Relaxed structures: Ta3Mo on amorphous SiO2

The learned potential PET-MAD made the oxide and the electrode by melting and quenching. DFT then relaxed the atoms toward forces of 0.1 eV/Å.

A periodic stack of oxide and electrode (Mo17O68Si34Ta52), relaxed in r2SCAN:
171
Lattice="10.5 0 0 0 10.5 0 0 0 25.0354" pbc="T T T"
Si 3.428 6.442 0.197
Si 6.157 5.444 0.265
O 2.568 5.085 0.501
O 8.751 3.295 0.628
O 5.064 10.225 0.739
Si 3.754 0.722 0.781
O 4.892 6.239 0.825
O 7.693 10.305 0.842
Si 10.432 7.645 0.866
O 2.812 7.708 0.946
O 0.279 6.074 0.963
O 8.813 7.701 0.972
O 2.487 10.329 1.234
O 7.316 5.453 1.391
Si 1.297 4.961 1.518
O 0.597 3.488 1.618
O 3.827 2.016 1.77
Si 2.285 8.876 1.904
Si 9.598 2.884 1.967
Si 8 6.763 2.022
O 0.687 8.547 2.003
O 9.53 1.237 2.129
Si 8.088 0.455 2.282
O 7.063 1.637 2.629
O 6.821 7.619 2.709
O 1.76 5.351 3.028
O 9.128 6.393 3.114
Si 4.19 2.58 3.253
O 9.005 3.516 3.346
O 3.159 8.874 3.252
O 5.54 3.532 3.356
O 7.867 9.873 3.484
Si 6.359 2.217 3.961
O 3.015 3.312 4.038
Si 7.028 8.563 4.003
O 4.914 1.382 4.134
Si 1.899 4.424 4.353
O 5.52 8.752 4.601
O 0.6 3.586 4.735
Si 9.326 6.785 4.665
Si 3.882 8.902 4.686
O 0.351 7.253 4.932
Si 9.482 3.618 4.954
O 8.099 7.823 5.021
O 7.178 2.217 5.311
O 9.113 5.306 5.385
O 2.172 5.399 5.641
O 3.02 7.794 5.59
O 3.501 10.181 5.584
Si 1.588 6.978 6.053
Ta 8.338 2.188 6.979
Mo 4.305 0.848 7.147
Ta 2.736 9.276 7.383
Ta 9.323 5.054 7.513
Mo 1.428 4.853 7.838
Ta 4.734 3.293 8.047
Mo 8.144 9.647 8.035
Ta 0.199 0.058 8.138
Mo 2.226 1.807 8.125
Ta 0.387 7.467 8.342
Ta 6.493 1.09 8.766
Ta 5.304 8.935 8.755
Mo 10.477 3.151 9.063
Ta 7.564 4.041 9.152
Ta 5.237 5.793 9.2
Ta 7.919 7.133 9.231
Mo 2.751 6.797 9.378
Mo 8.871 1.222 9.825
Ta 2.8 3.959 9.94
Ta 2.32 9.313 10.024
Ta 4.091 0.976 10.07
Mo 10.102 9.088 10.298
Ta 10.051 5.593 10.423
Ta 1.148 1.365 10.712
Ta 5.513 3.374 10.731
Ta 7.215 9.287 10.878
Ta 4.734 7.611 11.096
Mo 7.218 5.685 11.391
Ta 8.994 3.197 11.771
Ta 6.768 1.327 11.931
Ta 1.519 6.794 11.972
Ta 1.206 3.953 12.276
Ta 9.448 0.33 12.367
Mo 3.638 2.106 12.356
Ta 3.992 5.202 12.418
Ta 9.242 7.969 12.553
Ta 1.51 9.529 12.632
Ta 4.691 9.819 12.618
Ta 6.406 7.05 13.407
Ta 6.277 3.951 13.464
Ta 9.36 5.456 13.497
Ta 1.185 1.524 13.678
Mo 3.441 7.671 13.72
Ta 7.389 9.852 13.871
Ta 8.178 2.121 14.429
Ta 5.389 1.208 14.451
Ta 1.818 5.63 14.644
Ta 3.266 3.193 14.726
Ta 0.544 8.003 14.925
Mo 2.801 10.255 15.04
Ta 0.093 3.511 15.207
Ta 4.817 5.557 15.396
Ta 5.319 8.919 15.429
Ta 9.956 0.075 15.486
Ta 8.157 7.766 15.553
Ta 7.703 4.864 15.761
Ta 6.048 2.954 16.421
Ta 3.159 7.46 16.47
Mo 9.88 5.734 16.564
Ta 7.152 0.271 16.727
Mo 1.365 1.752 16.761
Mo 4.13 1.026 16.851
Ta 2.395 4.338 16.944
Ta 8.917 2.48 17.075
Mo 9.693 8.668 17.339
Ta 1.574 9.625 17.41
Ta 6.125 6.999 17.475
Mo 4.337 9.35 17.788
Ta 1.073 6.711 17.89
O 7.088 0.355 19.015
O 9.072 2.035 19.374
O 6.346 6.661 19.361
O 1.421 2.174 19.557
Si 5.985 9.632 19.697
O 4.12 2.72 19.945
Si 7.601 1.542 20.015
O 6.702 2.877 20.076
O 1.017 6.16 20.057
Si 10.43 2.316 20.244
Si 2.692 2.424 20.61
Si 5.345 3.351 20.826
O 10.246 3.847 20.794
O 7.179 8.976 20.795
O 5.19 4.942 20.892
Si 6.091 6.3 20.901
O 5.411 0.025 21.06
Si 0.983 4.818 21.134
O 2.265 3.86 21.294
O 2.751 7.632 21.291
O 10.468 1.222 21.398
Si 1.236 7.18 21.399
O 7.75 0.938 21.523
O 7.507 5.897 21.606
O 2.855 1.235 21.668
O 5.252 7.423 21.777
O 0.293 8.414 21.778
Si 6.783 10.136 21.89
O 5.246 2.804 22.361
O 0.948 5.875 22.372
Si 3.853 7.862 22.458
O 3.596 9.41 22.939
Si 2.883 0.378 23.041
Si 10.412 0.93 22.981
Si 8.08 6.157 23.093
O 8.699 7.633 23.086
O 7.629 3.218 23.213
Si 9.933 8.626 23.165
O 9.417 10.167 23.245
O 1.317 0.296 23.449
O 6.595 9.791 23.466
O 10.076 2.366 23.66
Si 6.129 2.909 23.708
O 9.18 5.061 23.651
O 3.532 6.829 23.665
O 6.783 6.229 24.045
Si 8.965 3.491 24.073
O 3.546 1.205 24.272
O 0.341 8.234 24.442
O 6.257 1.582 24.562
O 5.63 4.018 24.766
Si 6.417 0.037 24.913

A periodic stack of oxide and electrode (Mo17O68Si34Ta52), relaxed in r2SCAN:
171
Lattice="10.5 0 0 0 10.5 0 0 0 27.0293" pbc="T T T"
O 5.681 5.187 0.212
O 2.134 7.191 0.17
Si 3.362 8.195 0.506
Si 5.319 3.675 0.673
O 9.382 3.637 0.827
Si 0.245 4.519 0.92
Si 6 6.63 0.89
O 6.728 2.941 0.991
O 7.551 9.955 1.023
O 4.582 7.356 1.155
O 1.562 3.646 1.264
O 3.01 9.347 1.566
Si 8.17 3.04 1.733
O 2.807 1.444 1.853
O 4.222 3.703 1.885
O 0.016 5.66 2.044
O 8.611 1.564 2.202
Si 2.755 3.027 2.159
O 6.861 6.344 2.238
Si 8.073 0.053 2.401
Si 2.713 0.024 2.621
O 9.254 9.586 2.89
O 7.944 4.001 3.013
O 1.229 10.284 3.188
O 6.875 0.032 3.481
Si 7.504 5.487 3.462
Si 10.434 6.238 3.548
O 0.47 7.757 3.588
O 2.388 3.281 3.713
Si 0.082 9.311 3.742
O 3.74 0.078 3.86
O 8.867 6.188 4.021
O 4.881 7.556 4.349
O 0.959 5.396 4.477
O 6.315 5.313 4.57
Si 2.182 4.406 4.846
O 3.62 5.184 4.973
Si 4.958 6.064 5.017
Si 6.878 0.128 5.099
O 10.324 9.641 5.301
Si 4.022 0.373 5.429
O 8.29 0.831 5.508
O 5.551 0.973 5.538
O 6.638 9.104 5.697
Si 5.212 8.318 5.796
Si 9.759 0.402 6.147
O 2.978 1.36 6.098
O 4.053 9.385 6.142
O 1.747 3.7 6.243
O 0.386 1.536 6.285
O 5.145 6.784 6.546
Si 1.807 2.079 7.065
O 9.303 10.412 7.606
Ta 1.204 4.684 8.149
Ta 1.685 7.289 8.479
Ta 4.22 5.868 8.584
Ta 8.161 1.347 8.815
Ta 5.265 2.09 8.903
Ta 9.072 8.974 9.048
Mo 7.397 4.087 9.261
Ta 2.371 2.779 9.593
Ta 6.495 7.035 9.697
Ta 6.412 9.996 9.715
Ta 9.63 6.02 9.806
Ta 3.838 8.335 9.88
Ta 1.537 0.026 9.957
Ta 9.913 3.179 10.085
Mo 5.107 4.112 10.446
Ta 2.356 5.519 10.536
Mo 0.626 8.081 10.662
Mo 9.261 0.305 10.922
Ta 4.144 1.2 11.273
Ta 6.937 2.048 11.376
Ta 8.2 8.069 11.476
Ta 7.803 4.989 11.674
Ta 1.261 1.868 12.029
Ta 4.849 6.311 12.03
Ta 5.656 9.171 12.003
Ta 2.899 9.419 12.222
Ta 0.365 4.746 12.274
Ta 3.397 3.692 12.75
Mo 9.192 2.243 12.753
Mo 2.152 6.943 12.789
Ta 0.238 9.71 12.835
Mo 6.018 3.876 13.414
Mo 9.791 7.039 13.415
Ta 7.917 10.085 13.465
Mo 5.217 0.801 13.793
Ta 6.92 6.819 14.081
Ta 2.601 0.898 14.305
Ta 8.889 4.387 14.327
Ta 4.59 8.443 14.377
Ta 1.275 3.457 14.671
Ta 3.846 5.661 14.901
Ta 1.794 8.537 14.902
Ta 10.293 1.049 14.979
Mo 7.449 1.923 15.077
Mo 0.645 6.013 15.255
Ta 9.466 8.789 15.496
Ta 4.201 2.801 15.619
Ta 6.511 4.353 15.973
Ta 6.83 9.585 15.973
Mo 8.501 6.362 16.26
Ta 4.077 10.385 16.505
Mo 5.877 6.947 16.667
Ta 9.161 3.054 16.779
Mo 3.28 7.496 17.008
Ta 1.749 2.288 17.076
Mo 1.903 4.909 17.07
Ta 1.298 10.22 17.066
Ta 9.025 0.267 17.498
Ta 0.52 7.59 17.463
Ta 6.485 1.717 17.572
Ta 4.295 4.467 17.961
Ta 8.238 7.95 18.236
Mo 5.68 9.438 18.312
Ta 7.296 5.08 18.495
Ta 3.939 1.541 18.787
Ta 5.011 6.955 19.08
Ta 2.87 9.191 19.145
Ta 2.167 6.493 19.319
Mo 5.911 3.068 19.638
O 8.517 6.309 19.674
Si 0.375 8.548 19.743
O 2.951 0.386 20.418
O 10.429 4.613 20.502
O 1.037 2.222 20.564
Si 9.679 6.029 20.767
O 0.461 7.026 20.796
O 9.756 9.277 20.779
Si 1.911 1.123 21.402
Si 0.101 3.272 21.351
O 9.139 2.671 21.532
O 6.616 2.499 21.875
O 8.869 6.007 22.161
Si 9.912 9.925 22.234
O 0.83 0.249 22.278
Si 8.1 1.848 22.403
O 2.817 2.028 22.421
O 8.557 0.326 22.451
O 3.594 7.267 22.488
O 6.431 7.254 22.549
O 0.736 3.545 22.839
O 3.08 4.699 22.889
Si 7.611 6.258 23.119
Si 2.291 3.322 23.246
Si 5.019 7.598 23.275
Si 6.511 3.292 23.374
O 6.859 4.85 23.381
O 9.883 8.85 23.441
Si 3.235 6.116 23.638
O 5.018 9.108 23.826
O 7.806 2.433 23.913
O 5.124 2.989 24.071
O 4.662 6.438 24.418
O 8.258 6.948 24.429
O 1.995 6.333 24.632
O 2.617 2.989 24.803
Si 9.295 8.159 24.775
O 4.004 0.756 25.003
Si 4.079 2.354 25.133
Si 4.681 9.822 25.245
O 0.016 7.644 25.681
O 8.499 9.231 25.68
Si 1.191 6.606 26.014
O 6.053 10.024 26.038
O 3.707 8.874 26.106
O 0.524 5.228 26.527
O 4.57 2.815 26.575
Si 7.253 9.179 26.697
O 6.86 7.623 26.972

A periodic stack of oxide and electrode (Mo17O68Si34Ta52), relaxed in r2SCAN:
171
Lattice="10.5 0 0 0 10.5 0 0 0 27.6869" pbc="T T T"
O 4.925 1.921 0.076
Si 9.47 8.117 1.121
O 8.073 8.932 1.108
Si 6.575 9.49 1.159
O 3.048 0.625 1.27
Si 5.498 1.89 1.58
O 10.494 9.243 1.621
O 6.356 0.525 1.749
O 6.096 3.336 2.111
O 5.818 8.429 2.078
O 9.593 6.862 2.168
O 0.862 1.016 2.32
Si 2.447 1.328 2.701
O 4.181 2.2 2.671
O 3.902 5.002 2.739
O 1.647 6.531 2.769
Si 10.423 10.333 2.794
Si 4.814 3.728 3.105
O 8.953 0.439 3.231
O 0.065 4.588 3.327
Si 0.132 6.199 3.255
O 3.879 7.577 3.445
O 1.975 2.728 3.532
Si 3.045 6.205 3.511
Si 5.41 8.012 3.546
O 2.868 0.221 3.84
O 6.263 6.798 4.225
O 0.44 9.595 4.154
Si 0.683 3.414 4.282
O 5.69 9.265 4.54
Si 8.8 1.28 4.63
O 9.832 2.524 4.557
O 5.226 3.789 4.644
O 10.377 6.704 4.778
O 7.207 1.576 4.929
O 2.83 5.844 5.047
Si 3.118 0.266 5.419
O 4.348 1.366 5.534
O 1.301 3.918 5.703
Si 0.256 9.996 5.705
Si 6.74 6.786 5.787
O 9.4 0.375 5.855
O 8.194 7.426 5.895
Si 5.937 1.409 5.957
Si 5.322 9.214 6.135
O 3.718 9.431 6.141
O 1.627 0.322 6.188
Si 5.356 4.178 6.218
Si 9.777 7.235 6.186
O 6.531 5.282 6.303
Si 2.276 5.077 6.431
O 0.055 8.636 6.543
O 5.769 7.768 6.701
O 6.125 10.495 6.754
O 5.977 2.779 6.884
O 3.907 4.506 6.855
O 9.896 6.325 7.5
Ta 1.24 6.209 8.628
Mo 8.448 2.958 8.698
Ta 1.796 10.424 8.892
Ta 3.893 5.182 9.147
Ta 5.779 2.714 9.179
Ta 8.979 5.464 9.32
Ta 4.537 10.408 9.289
Mo 5.603 7.916 9.366
Ta 0.723 3.883 9.789
Mo 6.453 5.36 9.782
Ta 3.113 2.396 9.902
Ta 7.16 0.247 10.031
Ta 2.95 7.953 10.025
Ta 10.452 1.42 10.549
Ta 10.449 9.264 10.823
Ta 7.783 2.914 11.037
Ta 7.707 8.042 11.001
Mo 2.501 0.056 11.341
Ta 0.054 6.537 11.251
Mo 2.413 5.306 11.371
Ta 5.123 1.44 11.908
Ta 5 4.07 11.862
Ta 4.941 6.705 11.868
Ta 5.118 9.333 11.931
Ta 7.764 5.553 12.334
Ta 2.313 2.666 12.392
Ta 10.082 3.574 12.45
Ta 8.002 0.218 12.576
Ta 2.089 8.107 12.627
Ta 0.361 0.463 13.317
Ta 9.625 8.29 13.4
Mo 7.139 2.865 13.59
Ta 7.015 8.029 13.814
Mo 0.353 5.713 13.88
Ta 3.053 0.227 14.085
Ta 3.025 5.437 14.141
Mo 4.457 2.831 14.321
Ta 4.299 8.049 14.442
Ta 5.745 5.462 14.533
Ta 5.731 0.16 14.733
Mo 8.483 5.217 14.855
Ta 1.789 2.853 14.977
Ta 9.619 2.672 15.24
Ta 1.446 8.066 15.231
Ta 8.474 10.375 15.452
Ta 6.718 2.761 16.089
Ta 0.811 0.306 16.318
Ta 9.166 7.436 16.256
Mo 1.108 5.47 16.428
Ta 6.375 8.359 16.624
Ta 3.845 4.171 16.741
Ta 3.706 1.515 16.757
Mo 3.685 9.463 16.838
Ta 3.621 6.872 16.916
Mo 6.286 5.552 17.25
Ta 8.809 4.493 17.405
Mo 6.342 0.325 17.525
Ta 8.996 1.617 17.681
Ta 1.169 3.025 17.701
Mo 1.206 8.444 18.04
Ta 8.876 9.462 18.292
Mo 10.27 6.448 18.433
Ta 5.904 2.791 18.576
Ta 7.661 6.988 18.758
Ta 1.824 0.515 18.923
Ta 2.373 5.485 18.957
Mo 4.385 0.074 19.084
Mo 4.876 5.118 19.303
Ta 3.385 2.803 19.376
O 8.344 9.867 20.207
Si 0.698 8.821 20.435
O 0.706 0.164 20.817
O 7.326 7.553 21
O 2.08 8.713 21.373
Si 8.434 8.846 21.417
O 9.984 8.387 21.565
O 5.446 5.624 21.655
O 4.732 8.172 21.676
O 2.943 6.282 21.766
Si 6.007 7.174 21.911
O 1.187 2.404 22.136
Si 3.161 7.874 22.115
Si 0.753 0.836 22.285
O 3.428 3.783 22.37
Si 4.024 5.277 22.458
O 7.812 9.32 22.856
Si 2.01 3.4 23.102
O 9.9 0.64 23.235
O 1.669 0.097 23.468
O 1.198 4.754 23.537
O 6.45 7.257 23.462
O 3.022 8.008 23.729
O 4.229 5.731 24.014
Si 7.108 8.593 24.124
Si 0.357 0.076 24.478
O 2.384 2.655 24.48
O 5.935 9.495 24.809
Si 3.472 6.93 24.856
Si 0.935 5.338 25.054
O 10.218 6.414 25.067
O 8.169 8.113 25.243
O 0.041 9.142 25.154
O 0.443 1.247 25.616
O 2.229 6.183 25.578
Si 9.704 7.839 25.681
Si 1.442 2.525 25.793
O 0.713 3.986 25.969
O 4.315 7.782 25.954
Si 4.968 9.277 26.113
O 3.819 10.418 26.398
O 2.432 2.188 27.006
O 9.806 7.682 27.289
O 5.947 9.371 27.382
Si 3.521 1.106 27.491
